Relaxed crystal structures

SmFe4Al8 (I4/mmm), relaxed in r2SCAN:
{"group": "I4/mmm", "cell": {"a": 8.765, "c": 4.998}, "sites": [["Sm", "2a", 0, 0, 0], ["Fe", "8f", 0.25, 0.25, 0.25], ["Al", "8i", 0.343, 0, 0], ["Al", "8j", 0.2754, 0.5, 0]]}

Gd2PtAl6Si4 (R-3m), relaxed in r2SCAN:
{"group": "R-3m", "cell": {"a": 4.149, "c": 51.247}, "sites": [["Gd", "6c", 0, 0, 0.4334], ["Pt", "3a", 0, 0, 0], ["Al", "6c", 0, 0, 0.0493], ["Al", "6c", 0, 0, 0.1847], ["Al", "6c", 0, 0, 0.3182], ["Si", "6c", 0, 0, 0.1353], ["Si", "6c", 0, 0, 0.267]]}
